Relaxed structures: I4/mmm In(101) on P-3m1 HfSe2(0001)

4 cells of In(101) on 3 of HfSe2(0001), with [1-1-1] along [1-100]; the film is strained by −1.7% and −2.3% in the plane and +3.4% along its normal. The learned potential PET-MAD placed the film on the substrate, for up to three pairs of terminations. DFT then relaxed up to 6 Å on each side of the interface, with the rest of the substrate held and the rest of the film rigid, and the same atoms of each slab alone.

The interface (Hf12In20Se24), relaxed in r2SCAN+rVV10:
56
Lattice="0 6.5034 0 -5.6322 -3.2517 0 0 0 50.4" pbc="T T F"
Se -3.757 -2.169 7.278
Se -1.88 1.083 7.278
Se -0.003 4.334 7.278
Hf -3.759 -0.006 8.832
Hf -1.881 3.245 8.832
Hf -0.004 6.497 8.832
Se -1.879 -1.082 10.383
Se -3.756 2.17 10.383
Se -0.002 2.17 10.383
Se -3.755 -2.168 13.49
Se -1.877 1.084 13.49
Se 0 4.336 13.49
Hf -3.755 0 15.045
Hf 0 0 15.045
Hf -1.877 3.252 15.045
Se -1.877 -1.084 16.6
Se -3.755 2.168 16.6
Se 0 2.168 16.6
Se -3.755 -2.168 19.68
Se -1.877 1.084 19.68
Se 0 4.336 19.68
Hf -3.755 0 21.235
Hf 0 0 21.235
Hf -1.877 3.252 21.235
Se -1.877 -1.084 22.79
Se -3.755 2.168 22.79
Se 0 2.168 22.79
Se -3.751 -2.152 25.854
Se -5.628 1.103 25.852
Se -1.871 1.103 25.852
Hf -5.627 -3.237 27.398
Hf -3.745 0.015 27.393
Hf -1.867 3.268 27.396
Se -5.625 -1.064 28.985
Se -1.873 -1.066 28.985
Se -3.746 2.181 28.983
In -0.849 -0.366 32.095
In -3.645 1.293 32.071
In -0.795 2.88 32.076
In -3.631 -1.991 32.194
In -5.51 -1.913 34.921
In -2.676 -0.311 34.922
In -5.505 1.327 34.916
In -2.69 2.921 34.927
In -4.636 -0.436 37.675
In -1.82 1.19 37.675
In -4.636 2.816 37.675
In -1.82 4.442 37.675
In -3.708 -2.051 40.417
In -0.891 -0.425 40.417
In -3.708 1.201 40.417
In -0.891 2.827 40.417
In -5.593 -2.032 43.18
In -2.777 -0.406 43.18
In -5.593 1.22 43.18
In -2.777 2.846 43.18

The strained slab of I4/mmm In(101) alone (In20), relaxed in r2SCAN+rVV10:
20
Lattice="0 6.5034 0 -5.6322 -3.2517 0 0 0 24" pbc="T T F"
In -3.59 -1.952 6.516
In -0.769 -0.322 6.509
In -3.591 1.292 6.505
In -0.78 2.929 6.505
In -5.467 -1.987 9.272
In -2.653 -0.356 9.271
In -5.471 1.264 9.265
In -2.652 2.89 9.269
In -4.559 -0.291 11.989
In -1.743 1.335 11.989
In -4.559 2.96 11.989
In -1.743 4.586 11.989
In -3.63 -1.906 14.732
In -0.814 -0.281 14.732
In -3.63 1.345 14.732
In -0.814 2.971 14.732
In -5.516 -1.888 17.495
In -2.7 -0.262 17.495
In -5.516 1.364 17.495
In -2.7 2.99 17.495
